Relaxed structures: amorphous Sb30In7Te63

A learned potential made each cell by melting and quenching, and DFT then relaxed it at 0 K.

A cell of the glass, with its volume free (In7Sb29Te61), relaxed in r2SCAN+rVV10:
97
Lattice="15.1416 0 0 0 15.1416 0 0 0 15.1416" pbc="T T T"
Te 4.955 11.864 0.081
In 13.902 14.965 0.292
Te 12.54 12.392 0.68
Sb 6.375 0.919 0.752
Te 4.982 5.408 0.83
Sb 2.263 2.806 1.111
Sb 3.185 7.689 1.165
Te 5.899 9.333 1.192
Sb 14.074 7.427 1.349
Te 14.609 2.416 1.394
Te 9.078 8.284 2.244
Te 0.431 9.618 2.341
Te 8.533 12.497 2.3
Te 9.626 4.376 2.398
Sb 5.914 13.447 2.516
Te 11.451 0.741 2.553
Te 3.424 0.805 2.784
Sb 8.905 1.755 3.237
Te 1.772 4.764 3.249
Sb 7.377 6.015 3.217
Te 14.517 13.851 3.276
Te 11.471 7.521 3.392
Te 3.755 11.517 3.668
In 2.02 13.787 4.066
Sb 13.304 11.321 4.302
Te 4.621 7.617 4.526
Sb 0.643 2.527 4.554
Te 6.033 3.375 4.692
Te 13.298 3.877 5.017
Te 7.326 10.477 5.137
Sb 12.343 1.119 5.275
Te 6.679 14.357 5.356
In 3.803 5.034 5.525
Sb 1.714 9.244 5.459
Te 11.353 9.202 5.646
Te 11.408 13.072 5.698
Te 9.735 1.894 5.929
Te 8.552 6.506 5.877
Sb 4.38 1.065 6.116
Te 0.316 6.805 6.052
Sb 4.943 12.073 6.251
Te 14.998 11.169 6.546
Sb 6.268 8.077 6.843
Te 2.552 14.028 6.842
Te 2.125 3.077 6.947
In 7.065 4.424 7.15
Sb 8.614 12.163 7.063
In 13.106 7.688 7.267
Te 3.441 9.691 7.72
Sb 14.038 3.988 8.041
Te 11.512 5.366 8.145
Te 4.828 5.838 8.171
Sb 12.322 12.639 8.394
Te 14.351 14.734 8.433
Te 10.022 10.096 8.624
Te 12.498 1.653 8.692
Sb 5.39 0.834 8.894
Te 7.742 2.39 8.969
Te 6.556 12.017 9.147
Te 10.212 14.223 9.392
Te 8.472 7.022 9.572
Te 13.328 8.787 9.858
Sb 1.658 10.751 9.928
Te 4.062 2.936 10.159
Te 0.802 8.08 10.358
Sb 1.655 1.601 10.461
Sb 5.824 8.809 10.548
Sb 9.003 11.831 10.701
Te 2.757 14.141 10.821
Te 14.412 4.78 10.934
Sb 11.879 5.999 11.037
Te 10.34 3.516 11.381
Sb 7.709 5.025 11.399
Te 3.781 10.726 11.818
Te 14.29 11.634 11.817
Te 4.98 6.519 12.031
Te 6.397 13.928 12.104
Sb 0.154 14.243 12.071
Sb 8.324 0.915 12.298
Te 7.653 9.64 12.506
Te 12.418 0.741 13.145
Te 1.713 2.62 13.098
In 14.05 3.001 13.338
Te 6.709 2.831 13.622
Te 10.83 11.935 13.646
Te 9.009 6.404 13.675
Te 2.249 8.55 13.674
Te 4.553 14.775 14.049
Te 12.517 5.191 14.33
In 6.364 7.347 14.348
Te 13.011 8.747 14.251
Sb 10.027 3.812 14.376
Sb 7.998 12.234 14.5
Sb 14.881 10.876 14.672
Te 1.251 13.869 14.662
Te 1.068 6.23 14.862
Te 8.909 14.995 14.964

A cell of the glass, with its volume free (In7Sb31Te65), relaxed in r2SCAN+rVV10:
103
Lattice="15.4654 0 0 0 15.4654 0 0 0 15.4654" pbc="T T T"
Te 9.711 8.885 0.119
Te 0.5 12.421 0.209
Sb 1.429 8.765 0.294
Te 11.286 12.361 0.423
Te 12.618 3.571 0.556
Te 7.134 1.442 0.699
Te 5.517 8.756 0.931
Sb 3.037 11.392 0.944
Sb 1.152 4.179 1.205
Te 13.566 6.084 1.302
Te 3.272 6.128 1.414
Te 3.059 2.05 1.523
Sb 5.513 4.119 1.635
Te 7.269 12.618 1.696
Sb 1.412 15.155 1.653
Te 3.956 14.035 1.922
Sb 9.351 2.714 2.021
Te 13.217 9.531 1.981
Te 10.683 0.172 2.066
Te 14.192 1.818 2.165
Te 7.8 5.797 2.2
Te 0.279 8.798 2.866
Sb 10.109 12.56 2.989
Sb 11.646 7.092 3.212
Sb 6.037 8.562 3.74
Te 9.481 9.833 4.001
Sb 6.955 15.402 3.988
Te 12.971 12.402 4.222
Te 0.539 0.056 4.346
Te 11.219 4.359 4.28
Te 7.811 2.576 4.399
Te 0.847 4.852 4.388
Sb 2.579 2.171 4.53
In 13.898 3.301 4.503
Te 3.327 7.891 4.515
Te 5.415 11.267 4.483
Te 1.217 11.475 5.214
Te 4.889 4.193 5.437
Te 4.462 15.342 5.435
Te 13.123 7.659 5.582
In 11.862 10.183 5.646
Te 8.519 14.444 6.141
Te 10.931 0.623 6.169
Sb 3.396 10.113 6.283
Sb 8.041 11.315 6.298
Te 8.953 6.789 6.415
In 12.302 13.695 6.639
Sb 2.607 5.205 6.701
Te 13.358 2.421 7.082
Sb 11.526 4.745 7.243
Te 2.039 2.436 7.497
Sb 4.78 1.699 7.693
Te 7.559 8.866 7.758
Te 10.715 11.626 7.886
Te 9.317 3.047 7.994
Te 14.703 14.392 7.971
Sb 7.387 5.13 8.095
Te 14.253 10.198 8.14
Sb 0.876 12.101 8.129
Te 1.559 8.411 8.56
Te 6.177 11.741 8.795
Te 4.271 7.647 9.041
Te 3.553 15.066 9.454
Te 0.666 5.672 9.628
Te 7.62 0.664 10.072
Te 12.173 1.069 10.14
Te 12.395 4.618 10.309
Te 0.189 2.643 10.457
Sb 8.275 10.79 10.456
Sb 13.533 7.186 10.574
Te 8.156 6 10.699
In 13.162 10.709 10.733
Te 4.743 3.487 10.765
Te 11.014 8.783 10.916
In 3.188 5.811 11.009
Sb 5.942 14.119 11.083
Sb 10.095 14.794 11.09
Sb 14.324 14.812 11.112
In 2.699 1.64 11.324
Sb 9.786 3.832 11.295
Sb 4.175 9.641 11.334
Te 1.181 12.443 11.414
Te 0.228 9.903 11.957
Te 6.8 8.958 12.063
Te 12.506 12.938 12.261
Te 8.274 12.711 12.687
Sb 14.368 3.092 13.009
Te 3.332 7.629 13.148
Sb 6.942 2.317 13.438
Te 13.901 6.979 13.421
Te 10.602 0.702 13.486
In 11.134 7.588 13.549
Te 2.235 0.124 13.631
Te 5.344 15.404 13.612
Te 1.337 4.223 13.808
Te 14.808 0.389 13.872
Te 4.301 11.763 13.858
Te 9.932 5.025 13.959
Te 5.263 4.435 14.305
Sb 14.51 10.076 14.683
Sb 6.952 10.961 14.823
Sb 7.633 6.936 15.103
Sb 9.23 14.463 15.372

A cell of the glass, with its volume free (In7Sb29Te61), relaxed in r2SCAN+rVV10:
97
Lattice="15.1355 0 0 0 15.1355 0 0 0 15.1355" pbc="T T T"
Te 13.588 13.183 0.014
Te 3.289 6.119 0.113
Te 0.301 8.77 0.079
Sb 5.946 2.722 0.252
Te 8.728 8.736 0.45
Sb 13.512 6.769 0.836
Sb 7.559 13.129 0.817
Te 10.677 4.661 1.336
Te 10.229 12.448 1.519
Sb 14.416 0.674 1.559
Te 7.624 1.206 1.937
Te 1.93 12.114 1.915
Sb 14.569 10.637 2.073
Te 6.857 5.142 2.312
Te 15.051 3.551 2.393
In 9.699 7.042 2.524
Sb 4.292 6.323 2.698
Te 5.558 8.866 2.719
Te 3.64 2.441 2.908
Te 11.996 8.712 2.931
Te 4.956 13.508 3.16
In 12.284 3.718 3.411
Te 0.183 6.523 3.511
Te 12.238 0.851 3.577
Te 8.502 11.542 3.597
Sb 0.581 14.283 3.734
Sb 6.564 2.948 4.244
Te 0.836 9.183 4.234
Te 12.724 12.287 4.37
Sb 3.243 0.121 4.627
Sb 3.999 11.405 4.791
Sb 10.734 10.195 5.022
Te 9.336 2.577 5.074
Sb 2.706 4.204 5.08
Te 8.915 7.392 5.283
Te 14.497 1.352 5.436
Sb 6.191 8.135 5.382
Te 12.434 5.377 5.66
Te 6.525 10.874 6.091
Sb 14.535 11.058 6.128
Te 6.138 0.257 6.258
Te 5.205 4.618 6.388
Te 9.838 13.48 6.51
Te 1.992 2.125 6.909
Te 2.844 12.936 6.901
Sb 10.149 4.454 7.062
Te 12.88 9.045 7.156
Te 1.04 6.501 7.367
Sb 2.885 8.649 7.38
Sb 8.629 0.691 7.665
In 4.861 2.154 8.104
Sb 14.003 3.264 8.413
Te 9.056 10.246 8.448
Te 11.368 2.309 8.479
Sb 5.463 13.166 8.468
Te 11.832 13.211 8.496
Te 1.445 10.372 9.08
Sb 8.653 7.557 9.219
Te 4.696 7.423 9.276
Te 14.704 0.688 9.412
Te 11.316 6.647 9.541
Sb 11.681 10.548 9.458
Te 7.101 3.029 9.588
In 2.37 5.856 9.734
Te 8.022 14.115 9.959
Te 3.988 14.974 10.033
Te 2.805 3.147 10.089
Sb 14.778 8.605 10.385
Te 5.651 10.914 10.518
Te 14.199 12.792 10.807
Te 14.135 4.276 11.15
Te 10.194 4.673 11.163
Sb 6.451 0.94 11.398
In 3.881 8.943 11.833
Sb 14.286 1.633 12.049
Te 8.164 8.27 11.954
Te 5.983 5.538 12.066
Te 1.484 7.192 12.075
Te 11.45 0.986 12.176
Te 14.502 10.514 12.523
Te 10.248 11.284 12.482
Te 2.567 11.786 12.513
Te 3.947 3.639 12.605
Sb 5.224 12.818 12.619
In 12.102 13.394 12.624
Te 12.191 7.52 13.34
Sb 9.617 6.292 13.441
Te 8.178 3.064 13.468
Te 8.458 14.344 13.581
Sb 5.371 7.566 13.96
Te 1.939 0.897 14.448
In 1.252 13.254 14.526
Te 6.154 11.056 14.619
Sb 9.855 1.269 14.895
Te 14.717 4.389 14.868
Sb 11.203 9.959 14.904
Te 4.572 0.153 14.967

A cell of the glass, with its volume free (In7Sb31Te65), relaxed in r2SCAN+rVV10:
103
Lattice="15.4364 0 0 0 15.4364 0 0 0 15.4364" pbc="T T T"
Sb 4.991 3.686 0.046
Te 6.523 7.182 0.285
Te 8.013 3.454 0.356
In 12.322 11.154 0.48
Sb 4.671 14.519 0.505
Te 9.82 9.787 0.564
Te 11.556 13.898 0.667
Sb 1.181 10.646 1.048
Sb 8.796 12.473 1.279
Te 14.578 4.725 1.75
Te 7.525 0.007 1.811
Te 11.161 1.966 1.81
Sb 4.61 1.641 2.15
Te 3.429 12.831 2.508
Sb 13.904 2.177 2.64
Te 2.934 5.743 2.601
Te 14.212 7.836 2.708
Te 13.991 10.669 2.736
Sb 4.308 8.111 2.943
Sb 8.662 8.394 2.888
Te 14.77 13.914 2.909
Te 10.779 5.981 2.952
Te 6.762 10.816 2.952
Te 1.967 1.724 3.238
Te 10.18 12.898 3.701
Sb 9.719 3.421 3.793
Te 2.125 9.521 4.194
In 1.804 14.459 4.208
Te 5.77 2.94 4.363
Te 6.193 14.317 4.612
Te 12.999 15.02 4.736
Te 5.919 7.517 5.192
Sb 7.9 12.11 5.214
Te 9.806 9.164 5.282
In 3.144 3.239 5.523
Te 11.954 3.453 5.584
Te 13.87 7.531 5.6
Te 0.724 4.77 5.667
Sb 11.131 6.552 5.72
Sb 3.964 11.083 5.784
Te 9.272 0.727 6.29
Te 8.369 5.074 6.36
Te 15.16 11.6 6.392
Te 14.965 0.562 6.489
Te 2.746 13.481 6.696
Te 4.357 5.926 6.889
Sb 6.535 0.353 7.031
Sb 12.839 9.957 7.022
Te 2.761 9.271 7.745
Te 2.905 1.586 7.829
Sb 10.175 3.025 7.766
In 13.884 13.753 7.848
Te 11.267 12.625 7.891
Sb 6.301 4.122 8.035
Sb 0.091 3.587 8.11
Te 6.735 13.344 8.511
Te 6.621 8.392 8.586
Te 13.202 5.083 8.763
Te 10.747 8.131 8.806
Sb 0.876 11.124 9.097
Te 12 1.069 9.211
Te 14.233 9.245 9.403
Sb 9.61 14.887 9.468
Sb 8.8 9.916 9.656
Te 3.739 3.456 9.912
Te 1.676 5.417 9.872
Sb 7.279 5.994 10.057
Sb 4.068 8.704 10.296
Te 7.715 1.502 10.495
Te 14.477 13.334 10.605
Sb 12.139 11.712 10.687
Te 3.174 14.459 10.766
In 6.025 14.688 10.956
Sb 12.619 3.279 11.115
Te 10.015 4.622 11.09
Te 5.422 10.945 11.277
Te 15.306 1.589 11.361
Sb 11.141 7.206 11.768
Te 1.635 9.596 11.809
Te 5.266 5.292 11.897
Te 10.295 13.5 11.983
In 0.674 4.124 12.23
Te 8.846 8.821 12.269
Sb 2.412 0.866 12.745
Sb 3.147 11.758 12.872
Te 13.833 5.535 12.987
Te 10.99 1.836 13.258
Te 13.381 10.494 13.392
Te 6.734 13.471 13.486
Te 5.207 1.456 13.672
Sb 12.609 15.025 13.667
Sb 8.129 5.637 13.901
Sb 4.502 7.889 13.851
Te 15.423 12.32 14.322
Te 7.953 0.656 14.493
Te 1.995 3.867 14.676
Te 10.673 6.553 14.671
Sb 12.612 3.851 15.11
Te 1.913 14.763 15.129
Te 14.401 1.476 15.285
Te 0.073 8.22 15.312
Te 4.072 10.354 15.286
In 2.409 6.609 15.383

A cell of the glass, with its volume free (In7Sb29Te61), relaxed in r2SCAN+rVV10:
97
Lattice="15.0637 0 0 0 15.0637 0 0 0 15.0637" pbc="T T T"
Sb 13.228 9.558 0.126
Te 14.786 6.242 0.374
Te 7.007 3.97 0.733
Te 9.752 4.186 0.92
Te 4.322 0.173 1.034
Te 6.954 7.938 1.097
Te 2.529 9.14 1.129
Te 0.759 2.186 1.208
Te 11.021 7.955 1.166
Te 13.087 0.135 1.305
Sb 5.559 10.371 1.737
Te 8.275 11.536 1.73
Te 0.742 12.754 1.711
Sb 11.007 13.327 1.696
Sb 3.345 2.3 2.625
Sb 0.423 4.996 2.868
Te 3.873 6.313 2.944
Te 12.725 4.501 3.286
In 6.373 5.003 3.316
Te 9.414 1.876 3.421
Te 2.785 12.011 3.442
In 12.301 1.735 3.475
Te 12.605 11.511 3.64
Te 6.586 14.12 3.766
Sb 10.359 9.823 4.02
Te 8.842 5.854 4.45
Te 6.042 9.661 4.44
Te 2.006 0.524 4.488
Te 0.202 7.394 4.553
Sb 3.313 8.464 4.746
Sb 9.237 14.232 4.699
Te 5.564 2.733 4.922
Te 13.285 0.07 5.643
Te 11.797 8.032 5.604
Te 1 3 5.659
Sb 4.999 12.658 5.658
Te 0.681 11.473 5.812
Sb 8.657 3.047 5.976
Te 9.395 11.51 6.247
In 3.546 3.915 6.541
In 12.125 12.556 6.479
Te 14.688 5.691 6.738
Sb 7.629 7.188 6.658
Te 11.289 3.79 6.876
Te 3.54 14.905 6.871
Te 3.786 6.79 7.042
Te 8.85 0.328 7.271
Te 2.806 10.617 7.409
Sb 10.006 8.64 7.787
Te 13.75 10.576 7.788
In 12.519 1.499 7.984
Sb 6.855 12.692 7.98
Sb 1.236 7.48 8.308
Te 5.906 10.039 8.438
Te 7.36 5.098 8.548
Sb 6.026 1.669 8.698
In 10.058 4.918 9.237
Te 14.552 3.03 9.28
Te 3.677 3.171 9.26
Te 11.937 14.067 9.252
Te 0.906 13.754 9.363
Te 11.7 7.131 9.48
Te 4.984 14.225 9.599
Te 7.962 9.311 10.181
Sb 2.787 11.832 10.232
Sb 13.918 11.994 10.464
Sb 4.311 6.326 10.555
Te 1.496 5.935 10.701
Sb 9.292 12.551 10.73
Te 7.545 1.82 11.071
Te 0.856 9.94 11.218
Te 11.206 10.49 11.267
Te 10.556 3.304 11.416
Sb 14.697 0.649 11.544
Sb 13.173 4.293 11.474
Te 10.696 14.66 12.064
Te 2.28 1.47 12.294
Te 9.017 7.067 12.336
Te 4.511 8.635 12.329
Te 5.204 4.57 12.599
Te 13.35 8.295 12.733
Te 7.371 11.708 12.688
Te 5.867 0.928 13.121
Te 14.286 13.403 13.221
Te 3.384 12.525 13.393
Te 13.26 2.298 13.516
In 6.492 6.99 13.561
Sb 1.042 3.758 13.9
Sb 2.118 7.4 13.992
Sb 10.957 5.955 14.065
Te 11.437 11.68 14.305
Sb 1.143 11.055 14.428
Sb 7.103 13.812 14.595
Te 9.577 0.075 14.694
Sb 9.096 9.752 14.728
Sb 1.906 14.736 14.658
Sb 3.542 5.018 14.897

A cell of the glass, with its volume free (In7Sb31Te65), relaxed in r2SCAN+rVV10:
103
Lattice="15.4525 0 0 0 15.4525 0 0 0 15.4525" pbc="T T T"
In 7.587 8.456 0.084
Sb 13.363 12.306 0.361
Te 7.343 15.123 0.357
Te 11.909 0.006 0.944
Te 5.292 5.228 0.912
Sb 15.386 8.567 1.02
Te 9.511 6.764 1.222
Te 1.47 2.73 1.36
Te 9.984 11.584 1.427
Sb 0.643 14.887 1.359
Te 0.516 11.973 1.466
Te 4.47 12.021 1.456
Te 12.754 2.548 1.593
Te 14.088 6.124 1.719
Te 5.334 9.226 1.698
Te 2.551 6.791 1.783
In 11.158 8.963 1.769
Sb 4.223 2.854 2.005
Te 3.402 14.87 2.129
Sb 0.794 5.089 3.399
Te 8.129 3.484 3.849
Te 13.092 9.239 3.819
Te 12.447 11.923 3.761
Te 14.868 15.041 3.864
Sb 7.14 0.854 4.241
Te 9.698 15.073 4.166
Sb 10.937 2.996 4.289
Te 2.956 10.003 4.425
Te 11.395 5.778 4.464
Te 9.008 8.909 4.451
Sb 9.369 11.755 4.535
Te 6.403 12.33 4.544
Sb 5.825 9.528 4.594
Te 3.705 3.671 4.747
Te 14.33 3.047 4.989
Te 3.454 14.061 4.982
Sb 1.648 0.817 5.104
Sb 5.312 6.024 5.119
Te 0.182 6.903 5.666
Te 15.426 11.667 5.963
Sb 13.407 5.304 6.441
Te 6.54 0.675 7.04
Te 12.806 14.701 6.973
Te 7.2 5.321 7.106
Sb 2.266 10.476 7.093
Sb 10.014 15.311 7.076
Te 10.611 2.711 7.239
Te 3.648 7.043 7.223
Sb 1.935 4.731 7.254
In 9.063 9.125 7.265
Te 9.772 11.94 7.481
Sb 13.417 10.629 7.638
Sb 6.63 12.489 7.618
Te 3.629 12.925 7.745
Sb 13.955 1.735 7.777
Te 1.098 0.54 7.873
Te 6.341 9.645 7.916
Te 10.666 7.109 8.277
In 8.037 2.603 8.521
Te 4.084 3.303 8.912
Te 14.848 8.767 9.129
Sb 5.497 5.786 9.413
Te 0.341 5.066 9.54
Te 13.81 12.678 9.738
Te 11.963 4.091 10.114
Te 9.577 0.675 10.217
Sb 11.001 12.811 10.486
Te 13.367 1.777 10.671
In 9.343 6.618 10.671
Te 7.693 4.247 10.831
Sb 4.231 10.291 10.837
Te 6.676 12.639 10.75
In 2.051 3.336 10.926
Te 2.937 7.685 10.868
Te 1.84 11.962 10.916
Sb 3.477 14.603 11.237
Te 7.299 8.521 11.289
Te 1.101 0.733 11.449
Te 11.254 10.152 11.404
Sb 14.114 10.403 11.47
Sb 13.421 5.976 11.655
Te 5.547 1.304 11.877
Sb 7.809 14.885 12.015
Te 11.035 6.829 12.997
Te 10.897 13.724 13.212
Te 3.152 4.324 13.328
Te 14.583 13.147 13.321
Te 6.702 6.773 13.36
Te 10.302 2.523 13.459
Sb 12.413 0.637 13.61
Te 14.187 3.94 13.567
Sb 3.598 7.285 13.595
Te 4.456 10.232 13.619
Te 0.638 7.952 13.759
Sb 1.654 11.778 13.862
Te 3.249 14.208 14.055
Te 8.475 10.954 14.55
Sb 5.975 12.81 14.579
Sb 5.57 1.575 14.811
Sb 11.702 4.416 15.008
Te 13.003 9.526 15.01
In 0.964 5.218 15.147
Te 7.413 3.597 15.353
